Relaxed structures: P-3m1 Mg3Sb2(0001) on P-4m2 Si3Ge(110) [diamond structure (100)]

5 cells of Mg3Sb2(0001) on 3 of Si3Ge(110), with [1-100] along [1-1-1]; the film is strained by +2.1% and −1.8% in the plane and +0.1% along its normal. The learned potential PET-MAD placed the film on the substrate, for up to three pairs of terminations. DFT then relaxed up to 6 Å on each side of the interface, with the rest of the substrate held and the rest of the film rigid, and the same atoms of each slab alone.

The interface (27 Ge, 12 H, 60 Mg, 40 Sb and 81 Si atoms), relaxed in r2SCAN+rVV10:
220
Lattice="5.4703 5.496 0 -10.9406 5.496 0 0 0 67.2" pbc="T T F"
H -0.571 2.248 7.018
H -7.76 6.045 7.023
H -2.29 6.045 7.023
H 3.181 6.045 7.023
H -6.041 7.744 7.018
H -0.571 7.744 7.018
Si -1.432 1.404 7.89
Si -6.902 6.9 7.89
Si -1.432 6.9 7.89
H -4.695 4.768 8.269
H 0.775 4.768 8.269
H -4.695 10.264 8.269
H -3.507 3.562 8.404
H 1.963 3.562 8.404
H -3.507 9.058 8.404
Ge -0.071 0.074 9.252
Si -2.695 2.713 9.31
Ge -5.541 5.57 9.252
Ge -0.071 5.57 9.252
Si -8.165 8.209 9.31
Si -2.695 8.209 9.31
Si 1.348 1.402 10.624
Si -6.815 4.102 10.624
Si -1.345 4.102 10.624
Si -4.122 6.898 10.624
Si 1.348 6.898 10.624
Si -6.815 9.598 10.624
Si -5.463 2.755 12.004
Si 0.007 2.755 12.004
Ge -8.211 5.493 11.988
Ge -2.741 5.493 11.988
Ge 2.729 5.493 11.988
Si -5.463 8.251 12.004
Si -1.372 1.408 13.359
Si -4.097 4.09 13.369
Si 1.374 4.09 13.369
Si -6.842 6.904 13.359
Si -1.372 6.904 13.359
Si -4.097 9.586 13.369
Ge 0 0 14.732
Si -2.735 2.748 14.732
Si 2.735 2.748 14.732
Ge -5.47 5.496 14.732
Ge 0 5.496 14.732
Si -2.735 8.244 14.732
Si 1.368 1.401 16.1
Si -6.838 4.095 16.1
Si -1.368 4.095 16.1
Si -4.103 6.897 16.1
Si 1.368 6.897 16.1
Si -6.838 9.591 16.1
Si -5.47 2.748 17.467
Si 0 2.748 17.467
Ge -8.205 5.496 17.467
Ge -2.735 5.496 17.467
Ge 2.735 5.496 17.467
Si -5.47 8.244 17.467
Si -1.368 1.401 18.835
Si -4.103 4.095 18.835
Si 1.368 4.095 18.835
Si -6.838 6.897 18.835
Si -1.368 6.897 18.835
Si -4.103 9.591 18.835
Ge 0 0 20.203
Si -2.735 2.748 20.203
Si 2.735 2.748 20.203
Ge -5.47 5.496 20.203
Ge 0 5.496 20.203
Si -2.735 8.244 20.203
Si 1.368 1.401 21.57
Si -6.838 4.095 21.57
Si -1.368 4.095 21.57
Si -4.103 6.897 21.57
Si 1.368 6.897 21.57
Si -6.838 9.591 21.57
Si -5.47 2.748 22.938
Si 0 2.748 22.938
Ge -8.205 5.496 22.938
Ge -2.735 5.496 22.938
Ge 2.735 5.496 22.938
Si -5.47 8.244 22.938
Si -1.368 1.401 24.305
Si -4.103 4.095 24.305
Si 1.368 4.095 24.305
Si -6.838 6.897 24.305
Si -1.368 6.897 24.305
Si -4.103 9.591 24.305
Ge 0 0 25.673
Si -2.735 2.748 25.673
Si 2.735 2.748 25.673
Ge -5.47 5.496 25.673
Ge 0 5.496 25.673
Si -2.735 8.244 25.673
Si -1.343 4.071 27.049
Si -4.098 6.896 27.021
Si 1.365 6.902 27.034
Si -6.842 9.59 27.038
Si 1.381 1.397 27.079
Si -6.863 4.116 27.054
Ge -2.736 5.48 28.357
Ge 2.725 5.496 28.396
Si -5.467 8.235 28.38
Si -0.024 8.243 28.375
Si 0.014 2.739 28.467
Ge -8.198 5.508 28.498
Si -4.11 4.087 29.713
Si -1.359 6.862 29.73
Si -1.414 1.391 29.819
Si 1.372 4.146 29.842
Si -6.744 6.907 29.847
Si -4.136 9.543 29.809
Si -2.825 2.746 31.127
Si -2.79 8.105 31.129
Ge 5.426 5.461 31.192
Ge -5.218 5.593 31.212
Ge 0.003 5.567 31.203
Si -8.115 8.321 31.167
Si -6.745 4.026 32.195
Si -1.237 3.879 32.433
Mg 0.698 2.116 32.683
Si 4.022 4.176 32.725
Mg 0.979 7.299 33.018
Mg -7.294 6.526 33.112
Mg -3.614 6.524 33.087
Mg -3.83 9.882 33.099
Sb 2.632 5.521 34.464
Sb -5.544 8.158 34.48
Sb -6.43 3.272 34.636
Sb -2.085 4.698 34.692
Sb -9.463 6.497 35.071
Mg -1.203 2.011 35.852
Mg 3.032 3.184 36.199
Mg -0.072 6.027 36.23
Mg -4.569 4.798 36.354
Mg -3.466 9.443 36.408
Sb -3.802 2.328 37.841
Sb -2.738 6.757 37.843
Sb 0.539 3.475 37.914
Sb -7.05 5.639 37.939
Sb -5.995 10.044 37.984
Mg -1.963 4.219 38.899
Mg 2.413 5.318 38.899
Mg -9.621 6.418 38.899
Mg -5.245 7.517 38.899
Mg -0.869 8.616 38.899
Mg -3.812 2.345 40.818
Mg 0.564 3.444 40.818
Mg -7.094 5.643 40.818
Mg -2.718 6.742 40.818
Mg -6 10.039 40.818
Sb -1.964 4.214 41.82
Sb 2.413 5.313 41.82
Sb -9.622 6.413 41.82
Sb -5.246 7.512 41.82
Sb -0.869 8.611 41.82
Mg -1.247 1.633 43.461
Mg -4.529 4.931 43.461
Mg -0.153 6.03 43.461
Mg -7.811 8.228 43.461
Mg -3.435 9.327 43.461
Sb -3.812 2.352 45.102
Sb 0.564 3.451 45.102
Sb -7.094 5.649 45.102
Sb -2.718 6.748 45.102
Sb -6 10.046 45.102
Mg -1.963 4.219 46.106
Mg 2.413 5.318 46.106
Mg -9.621 6.418 46.106
Mg -5.245 7.517 46.106
Mg -0.869 8.616 46.106
Mg -3.812 2.345 48.025
Mg 0.564 3.444 48.025
Mg -7.094 5.643 48.025
Mg -2.718 6.742 48.025
Mg -6 10.039 48.025
Sb -1.964 4.214 49.028
Sb 2.413 5.313 49.028
Sb -9.622 6.413 49.028
Sb -5.246 7.512 49.028
Sb -0.869 8.611 49.028
Mg -1.247 1.633 50.669
Mg -4.529 4.931 50.669
Mg -0.153 6.03 50.669
Mg -7.811 8.228 50.669
Mg -3.435 9.327 50.669
Sb -3.812 2.352 52.309
Sb 0.564 3.451 52.309
Sb -7.094 5.649 52.309
Sb -2.718 6.748 52.309
Sb -6 10.046 52.309
Mg -1.963 4.219 53.313
Mg 2.413 5.318 53.313
Mg -9.621 6.418 53.313
Mg -5.245 7.517 53.313
Mg -0.869 8.616 53.313
Mg -3.812 2.345 55.232
Mg 0.564 3.444 55.232
Mg -7.094 5.643 55.232
Mg -2.718 6.742 55.232
Mg -6 10.039 55.232
Sb -1.965 4.211 56.24
Sb 2.411 5.31 56.24
Sb -9.624 6.409 56.24
Sb -5.247 7.508 56.24
Sb -0.871 8.608 56.24
Mg -1.26 1.607 57.811
Mg -4.542 4.904 57.811
Mg -0.166 6.004 57.811
Mg -7.824 8.202 57.811
Mg -3.448 9.301 57.811
Sb -3.889 2.259 59.556
Sb 0.487 3.359 59.556
Sb -7.171 5.557 59.556
Sb -2.795 6.656 59.556
Sb -6.077 9.954 59.556
Mg -2.036 4.133 60.244
Mg 2.34 5.232 60.244
Mg -9.694 6.331 60.244
Mg -5.318 7.43 60.244
Mg -0.942 8.53 60.244

The strained slab of P-3m1 Mg3Sb2(0001) alone (60 Mg and 40 Sb atoms), relaxed in r2SCAN+rVV10:
100
Lattice="5.4703 5.496 0 -10.9406 5.496 0 0 0 40.32" pbc="T T F"
Mg -3.765 2.444 6.94
Mg 0.611 3.543 6.94
Mg -7.047 5.741 6.94
Mg -2.671 6.84 6.94
Mg -5.953 10.138 6.94
Sb -6.288 3.217 7.612
Sb -1.912 4.316 7.612
Sb 2.465 5.415 7.612
Sb -9.57 6.514 7.612
Sb -5.194 7.614 7.612
Mg -1.249 1.623 9.374
Mg -4.531 4.92 9.374
Mg -0.155 6.02 9.374
Mg -7.813 8.218 9.374
Mg -3.437 9.317 9.374
Sb -3.837 2.325 11
Sb 0.539 3.424 11
Sb -7.119 5.622 11
Sb -2.743 6.721 11
Sb -6.025 10.019 11
Mg -1.989 4.189 11.999
Mg 2.387 5.288 11.999
Mg -9.648 6.387 11.999
Mg -5.271 7.486 11.999
Mg -0.895 8.585 11.999
Mg -3.838 2.315 13.918
Mg 0.538 3.414 13.918
Mg -7.12 5.612 13.918
Mg -2.744 6.711 13.918
Mg -6.026 10.009 13.918
Sb -1.99 4.184 14.921
Sb 2.387 5.283 14.921
Sb -9.648 6.382 14.921
Sb -5.272 7.481 14.921
Sb -0.895 8.58 14.921
Mg -1.273 1.603 16.562
Mg -4.555 4.9 16.562
Mg -0.179 5.999 16.562
Mg -7.837 8.198 16.562
Mg -3.461 9.297 16.562
Sb -3.838 2.321 18.202
Sb 0.538 3.42 18.202
Sb -7.12 5.619 18.202
Sb -2.744 6.718 18.202
Sb -6.026 10.015 18.202
Mg -1.989 4.189 19.206
Mg 2.387 5.288 19.206
Mg -9.648 6.387 19.206
Mg -5.271 7.486 19.206
Mg -0.895 8.585 19.206
Mg -3.838 2.315 21.125
Mg 0.538 3.414 21.125
Mg -7.12 5.612 21.125
Mg -2.744 6.711 21.125
Mg -6.026 10.009 21.125
Sb -1.99 4.184 22.128
Sb 2.387 5.283 22.128
Sb -9.648 6.382 22.128
Sb -5.272 7.481 22.128
Sb -0.895 8.58 22.128
Mg -1.273 1.603 23.769
Mg -4.555 4.9 23.769
Mg -0.179 5.999 23.769
Mg -7.837 8.198 23.769
Mg -3.461 9.297 23.769
Sb -3.838 2.321 25.41
Sb 0.538 3.42 25.41
Sb -7.12 5.619 25.41
Sb -2.744 6.718 25.41
Sb -6.026 10.015 25.41
Mg -1.989 4.189 26.414
Mg 2.387 5.288 26.414
Mg -9.648 6.387 26.414
Mg -5.271 7.486 26.414
Mg -0.895 8.585 26.414
Mg -3.838 2.315 28.332
Mg 0.538 3.414 28.332
Mg -7.12 5.612 28.332
Mg -2.744 6.711 28.332
Mg -6.026 10.009 28.332
Sb -1.991 4.18 29.34
Sb 2.385 5.279 29.34
Sb -9.65 6.379 29.34
Sb -5.273 7.478 29.34
Sb -0.897 8.577 29.34
Mg -1.286 1.576 30.912
Mg -4.568 4.874 30.912
Mg -0.192 5.973 30.912
Mg -7.85 8.171 30.912
Mg -3.474 9.271 30.912
Sb -3.915 2.229 32.656
Sb 0.461 3.328 32.656
Sb -7.197 5.526 32.656
Sb -2.821 6.626 32.656
Sb -6.103 9.923 32.656
Mg -2.062 4.102 33.345
Mg 2.314 5.201 33.345
Mg -9.72 6.301 33.345
Mg -5.344 7.4 33.345
Mg -0.968 8.499 33.345
